Relaxed structures: Fm-3m Al(111) on R-3m Ca2PI(0001)

14 cells of Al(111) on 6 of Ca2PI(0001), with [2-31] along [1-100]; the film is strained by −0.2% and −0.2% in the plane and +0.3% along its normal. The learned potential PET-MAD placed the film on the substrate, for up to three pairs of terminations. DFT then relaxed up to 6 Å on each side of the interface, with the rest of the substrate held and the rest of the film rigid, and the same atoms of each slab alone.

The interface (Al84Ca36I18P18), relaxed in r2SCAN+rVV10:
156
Lattice="-6.4335 -3.7144 0 6.4335 -11.1432 0 0 0 50.4" pbc="T T F"
I 4.163 -9.979 7.128
I 2.019 -6.265 7.128
I -0.126 -2.55 7.128
Ca 4.15 -7.512 9.175
Ca 2.006 -3.798 9.175
Ca -0.139 -0.083 9.175
Ca 2.249 -11.088 9.354
Ca 0.105 -7.373 9.354
Ca -2.04 -3.659 9.354
P 0.001 -12.382 10.56
P -2.144 -8.668 10.56
P -4.289 -4.954 10.56
P 2.139 -8.674 10.796
P -0.006 -4.959 10.796
P -2.151 -1.245 10.796
Ca -0.055 -9.94 12.037
Ca -2.2 -6.225 12.037
Ca -4.344 -2.511 12.037
Ca 4.337 -9.881 12.117
Ca 2.193 -6.166 12.117
Ca 0.048 -2.452 12.117
I 2.144 -11.143 14.35
I 0 -7.429 14.35
I 4.289 -7.429 14.35
I -2.145 -3.714 14.35
I 2.144 -3.714 14.35
I 0 0 14.35
Ca 0 -12.381 16.633
Ca -2.144 -8.667 16.633
Ca 2.144 -8.667 16.633
Ca -4.289 -4.952 16.633
Ca 0 -4.952 16.633
Ca -2.145 -1.238 16.633
P 0 -9.905 18.04
P 4.289 -9.905 18.04
P -2.144 -6.191 18.04
P 2.144 -6.191 18.04
P -4.289 -2.476 18.04
P 0 -2.476 18.04
Ca 2.144 -11.143 19.447
Ca 0 -7.429 19.447
Ca 4.289 -7.429 19.447
Ca -2.145 -3.714 19.447
Ca 2.144 -3.714 19.447
Ca 0 0 19.447
I 0 -12.381 21.73
I -2.144 -8.667 21.73
I 2.144 -8.667 21.73
I -4.289 -4.952 21.73
I 0 -4.952 21.73
I -2.145 -1.238 21.73
Ca 4.259 -9.922 23.934
Ca 2.113 -6.208 23.931
Ca -0.032 -2.493 23.932
Ca 2.175 -13.6 23.979
Ca 0.031 -9.887 23.977
Ca -2.114 -6.173 23.976
P -2.132 -11.134 25.252
P -4.279 -7.424 25.251
P -6.425 -3.708 25.256
P 2.134 -11.151 25.428
P -0.016 -7.436 25.423
P -2.157 -3.719 25.426
Ca -0.078 -12.425 26.669
Ca -2.227 -8.712 26.673
Ca -4.367 -4.999 26.662
Ca 2.236 -8.612 26.772
Ca 0.09 -4.899 26.788
Ca -2.049 -1.185 26.798
I 4.371 -9.842 28.774
I 2.208 -6.153 28.773
I 0.098 -2.433 28.777
Al 1.313 -13.414 32.024
Al 0.402 -10.756 32.015
Al -0.522 -8.103 32.017
Al -1.435 -5.446 32.027
Al 3.153 -11.29 32.072
Al -2.354 -10.232 32.074
Al 4.991 -9.16 32.074
Al 2.241 -8.629 32.111
Al -3.282 -7.572 32.056
Al 1.314 -5.976 32.079
Al -4.195 -4.917 32.059
Al 0.404 -3.33 32.081
Al -2.357 -2.793 32.052
Al -0.522 -0.667 32.095
Al 2.828 -12.862 34.342
Al 0.077 -12.325 34.342
Al -0.841 -9.673 34.336
Al -1.762 -7.024 34.332
Al -2.683 -4.372 34.338
Al 4.666 -10.736 34.367
Al 1.902 -10.212 34.356
Al 3.754 -8.081 34.375
Al 0.986 -7.554 34.359
Al -4.52 -6.494 34.361
Al 2.831 -5.428 34.362
Al 0.07 -4.902 34.359
Al -5.439 -3.833 34.355
Al -0.85 -2.248 34.364
Al -0.251 -13.916 36.637
Al 4.345 -12.324 36.637
Al 1.587 -11.794 36.637
Al -1.17 -11.263 36.637
Al 3.426 -9.671 36.637
Al 0.668 -9.141 36.637
Al -2.089 -8.61 36.637
Al 2.506 -7.018 36.637
Al -0.251 -6.487 36.637
Al -3.008 -5.957 36.637
Al 1.587 -4.365 36.637
Al -1.17 -3.834 36.637
Al -3.927 -3.304 36.637
Al 0.668 -1.712 36.637
Al 1.281 -13.386 38.941
Al 3.119 -11.263 38.941
Al 0.362 -10.733 38.941
Al -2.395 -10.202 38.941
Al 4.957 -9.141 38.941
Al 2.2 -8.61 38.941
Al -0.557 -8.079 38.941
Al -3.314 -7.549 38.941
Al 1.281 -5.957 38.941
Al -1.476 -5.426 38.941
Al -4.233 -4.896 38.941
Al 0.362 -3.304 38.941
Al -2.395 -2.773 38.941
Al -0.557 -0.651 38.941
Al 2.815 -12.86 41.24
Al 0.058 -12.329 41.24
Al 4.653 -10.737 41.24
Al 1.896 -10.207 41.24
Al -0.861 -9.676 41.24
Al 3.734 -8.084 41.24
Al 0.977 -7.554 41.24
Al -1.78 -7.023 41.24
Al -4.537 -6.492 41.24
Al 2.815 -5.431 41.24
Al 0.058 -4.901 41.24
Al -2.699 -4.37 41.24
Al -5.457 -3.839 41.24
Al -0.861 -2.247 41.24
Al -0.242 -13.922 43.562
Al 4.353 -12.33 43.562
Al 1.596 -11.8 43.562
Al -1.161 -11.269 43.562
Al 3.434 -9.677 43.562
Al 0.677 -9.146 43.562
Al -2.08 -8.616 43.562
Al 2.515 -7.024 43.562
Al -0.242 -6.493 43.562
Al -2.999 -5.963 43.562
Al 1.596 -4.371 43.562
Al -1.161 -3.84 43.562
Al -3.918 -3.31 43.562
Al 0.677 -1.718 43.562

The strained slab of Fm-3m Al(111) alone (Al84), relaxed in r2SCAN+rVV10:
84
Lattice="-6.4335 -3.7144 0 6.4335 -11.1432 0 0 0 25.6" pbc="T T F"
Al 1.327 -13.414 7.062
Al 3.166 -11.291 7.062
Al 0.408 -10.761 7.062
Al -2.349 -10.23 7.062
Al 5.004 -9.169 7.062
Al 2.247 -8.638 7.062
Al -0.511 -8.108 7.062
Al -3.268 -7.577 7.062
Al 1.328 -5.985 7.062
Al -1.43 -5.455 7.062
Al -4.187 -4.924 7.062
Al 0.408 -3.332 7.062
Al -2.349 -2.801 7.062
Al -0.511 -0.679 7.062
Al 2.848 -12.864 9.36
Al 0.09 -12.334 9.36
Al 4.686 -10.742 9.36
Al 1.929 -10.211 9.36
Al -0.829 -9.681 9.36
Al 3.767 -8.089 9.36
Al 1.01 -7.558 9.36
Al -1.748 -7.027 9.36
Al -4.505 -6.497 9.36
Al 2.848 -5.436 9.36
Al 0.09 -4.905 9.36
Al -2.667 -4.374 9.36
Al -5.424 -3.844 9.36
Al -0.829 -2.252 9.36
Al -0.223 -13.923 11.647
Al 1.615 -11.801 11.647
Al -1.142 -11.27 11.647
Al 3.454 -9.678 11.647
Al 0.696 -9.148 11.647
Al -2.061 -8.617 11.647
Al 2.534 -7.025 11.647
Al -0.223 -6.495 11.647
Al -2.98 -5.964 11.647
Al 1.615 -4.372 11.647
Al -1.142 -3.842 11.647
Al -3.899 -3.311 11.647
Al 0.696 -1.719 11.647
Al -2.061 -1.188 11.647
Al 1.309 -13.393 13.951
Al 3.147 -11.27 13.951
Al 0.39 -10.74 13.951
Al -2.367 -10.209 13.951
Al 4.985 -9.148 13.951
Al 2.228 -8.617 13.951
Al -0.529 -8.087 13.951
Al -3.286 -7.556 13.951
Al 1.309 -5.964 13.951
Al -1.448 -5.434 13.951
Al -4.205 -4.903 13.951
Al 0.39 -3.311 13.951
Al -2.367 -2.78 13.951
Al -0.529 -0.658 13.951
Al 2.843 -12.867 16.25
Al 0.086 -12.336 16.25
Al 4.681 -10.745 16.25
Al 1.924 -10.214 16.25
Al -0.833 -9.683 16.25
Al 3.762 -8.091 16.25
Al 1.005 -7.561 16.25
Al -1.752 -7.03 16.25
Al -4.509 -6.5 16.25
Al 2.843 -5.438 16.25
Al 0.086 -4.908 16.25
Al -2.671 -4.377 16.25
Al -5.428 -3.846 16.25
Al -0.833 -2.255 16.25
Al -0.214 -13.929 18.572
Al 1.624 -11.807 18.572
Al -1.133 -11.276 18.572
Al 3.463 -9.684 18.572
Al 0.705 -9.154 18.572
Al -2.052 -8.623 18.572
Al 2.543 -7.031 18.572
Al -0.214 -6.5 18.572
Al -2.971 -5.97 18.572
Al 1.624 -4.378 18.572
Al -1.133 -3.847 18.572
Al -3.89 -3.317 18.572
Al 0.705 -1.725 18.572
Al -2.052 -1.194 18.572
